Relaxed surfaces of K2Se2O7 (C2/c)

Miller indices refer to the conventional cell with roughly a = 12.8 Å, b = 7.5 Å, c = 7.5 Å, beta = 93.0°. A slab's termination, or an adsorbate's site, needn't be the most stable one. Unless it was free, the lattice is the bulk crystal's, which may come from another functional.

A (100) slab (8 K, 28 O and 8 Se atoms), relaxed in r2SCAN:
44
Lattice="7.4934 0 0 0 7.5399 0 0 0 26.4183" pbc="T T F"
O 3.115 0.281 7.668
O 6.861 7.259 7.668
O 1.59 2.547 7.992
O 5.337 4.993 7.992
K 6.412 2.345 8.236
K 2.665 5.195 8.236
Se 2.677 1.512 8.607
Se 6.423 6.028 8.607
O 3.902 2.312 9.309
O 0.155 5.228 9.309
O 1.823 0.581 9.918
O 5.57 6.959 9.918
O 7.308 2.23 10.785
O 3.561 5.31 10.785
Se 1.035 1.322 11.354
Se 4.782 6.218 11.354
K 4.826 2.72 11.899
K 1.079 4.82 11.899
O 2.147 2.241 12.096
O 5.893 5.299 12.096
O 0.598 0.006 12.175
O 4.345 7.534 12.175
O 3.568 3.776 14.244
O 7.315 3.764 14.244
O 5.766 1.529 14.323
O 2.019 6.011 14.323
K 3.087 1.05 14.52
K 6.834 6.49 14.52
Se 6.878 2.448 15.065
Se 3.131 5.092 15.065
O 0.605 1.54 15.633
O 4.352 6 15.633
O 6.09 3.189 16.501
O 2.343 4.351 16.501
O 4.011 1.458 17.109
O 0.264 6.082 17.109
Se 5.236 2.258 17.812
Se 1.49 5.282 17.812
K 1.501 1.425 18.182
K 5.248 6.115 18.182
O 6.323 1.223 18.427
O 2.576 6.317 18.427
O 4.798 3.489 18.751
O 1.051 4.051 18.751

A (110) slab (8 K, 28 O and 8 Se atoms), relaxed in r2SCAN:
44
Lattice="7.4934 0 0 0.4195 7.4326 0 0 0 30.6711" pbc="T T F"
O 6.788 1.958 7.75
Se 6.698 2.267 9.311
O 5.776 3.879 9.299
K 3.028 1.013 10.058
O 0.62 2.554 10.063
O 5.72 1.319 10.201
O 4.564 5.982 10.389
Se 4.973 4.465 10.763
O 3.714 3.49 11.095
O 6.103 4.413 11.938
K 1.27 4.08 12.182
O 1.892 6.88 12.194
K 6.665 7.18 12.254
O 3.755 0.629 12.963
Se 3.019 6.992 13.355
O 7.39 1.851 13.675
O 3.527 5.576 13.94
K 4.853 2.965 13.95
O 7.473 5.547 14.311
O 2.183 2.938 14.558
O 1.797 0.233 14.834
Se 1.011 1.855 14.855
Se 6.902 5.577 15.816
O 6.115 7.2 15.837
O 5.73 4.495 16.113
O 0.44 1.886 16.36
O 4.386 1.857 16.731
K 3.06 4.468 16.721
O 0.523 5.581 16.996
Se 4.894 0.441 17.316
O 4.158 6.803 17.708
K 1.248 0.253 18.417
O 6.021 0.552 18.477
K 6.643 3.352 18.489
O 1.81 3.02 18.733
O 4.199 3.943 19.576
Se 2.939 2.967 19.908
O 3.349 1.451 20.283
O 2.193 6.113 20.47
O 7.293 4.878 20.608
K 4.885 6.42 20.613
O 2.137 3.554 21.372
Se 1.215 5.165 21.36
O 1.124 5.474 22.921

A (010) slab (12 K, 42 O and 12 Se atoms), relaxed in r2SCAN with the first 26 atoms held:
66
Lattice="7.4934 0 0 0.8389 12.8112 0 0 0 26.7034" pbc="T T F"
O 3.617 4.179 11.383
O 0.969 8.632 11.383
O 7.363 4.179 11.55
O 4.716 8.632 11.55
O 6.04 6.406 11.962
K 4.868 1.866 12.572
K 7.211 10.946 12.572
Se 6.863 5.044 12.816
Se 5.216 7.768 12.816
O 7.376 0.711 12.967
O 2.176 2.091 12.976
O 2.41 10.72 12.976
O 4.703 12.1 12.967
O 5.737 4.314 13.728
O 0.536 5.694 13.737
O 4.049 7.117 13.737
O 6.342 8.497 13.728
Se 1.05 1.362 13.888
Se 3.536 11.449 13.888
K 3.045 4.54 14.131
K 1.541 8.271 14.131
O 1.873 0 14.741
O 0.549 2.226 15.153
O 4.036 10.585 15.153
O 4.296 2.226 15.32
O 7.783 10.585 15.32
O 4.748 2.503 7.831
O 7.332 10.308 7.831
O 5.62 0 8.096
K 6.699 4.553 8.943
K 5.38 8.258 8.943
Se 4.909 1.4 8.987
Se 7.17 11.411 8.987
O 1.943 4.275 9.246
O 4.271 5.702 9.218
O 7.808 7.109 9.218
O 2.643 8.536 9.246
O 3.551 0.836 9.68
O 1.034 11.975 9.68
O 6.028 1.829 10.094
Se 3.092 5.026 10.103
Se 1.493 7.785 10.103
O 6.052 10.982 10.094
K 1.176 1.843 10.43
K 3.41 10.969 10.43
O 2.293 6.406 10.959
O 5.62 0 15.744
K 6.737 4.563 16.274
K 5.342 8.248 16.274
Se 4.821 1.38 16.6
O 1.885 4.576 16.609
O 2.7 8.235 16.609
Se 7.258 11.431 16.6
O 4.361 5.57 17.023
O 7.718 7.241 17.023
O 3.642 0.704 17.486
O 5.97 2.131 17.458
O 6.109 10.68 17.458
O 0.944 12.107 17.486
Se 3.004 5.005 17.716
Se 1.582 7.806 17.716
K 1.214 1.853 17.76
K 3.372 10.958 17.76
O 2.293 6.406 18.607
O 3.165 3.903 18.872
O 1.42 8.908 18.872

A (001) slab (8 K, 28 O and 8 Se atoms), relaxed in r2SCAN:
44
Lattice="7.4445 0 0 -3.6262 6.5016 0 0 0 30.8413" pbc="T T F"
O -2.303 4.516 7.665
O 2.89 3.14 8.57
K 2.675 0.298 8.867
Se 4.291 3.893 8.885
O 3.866 5.505 9.677
O 1.148 5.593 9.872
O 5.189 3.091 9.968
K 0.388 3.002 10.733
Se 2.481 5.713 10.788
O 6.397 0.682 11.383
O 2.275 1.132 11.486
O 2.579 4.483 11.849
O -1.202 4.984 12.092
K 4.751 2.732 12.625
Se -1.179 6.499 12.637
O 0.134 2.62 13.388
O 3.676 0.358 13.636
O -2.663 6.494 13.657
Se 0.286 1.445 14.492
K 1.702 4.71 14.471
O 6.331 0.83 15.009
O 4.149 3.658 15.201
O 1.358 1.852 15.64
O -0.824 4.68 15.832
Se -2.223 4.065 16.35
K 3.806 0.8 16.37
O 1.831 5.152 17.206
O -2.9 5.517 17.184
O 5.373 2.89 17.453
K 0.756 2.778 18.216
Se 3.06 5.512 18.205
O 6.709 0.526 18.749
O 2.928 1.027 18.992
O 3.232 4.378 19.355
O -0.89 4.828 19.458
K 5.119 2.508 20.108
Se -0.6 6.298 20.053
O 0.318 2.418 20.873
O 0.733 6.418 20.97
O 1.642 0.005 21.164
Se 1.216 1.617 21.957
K 2.832 5.212 21.974
O 2.617 2.369 22.271
O 0.366 0.994 23.177
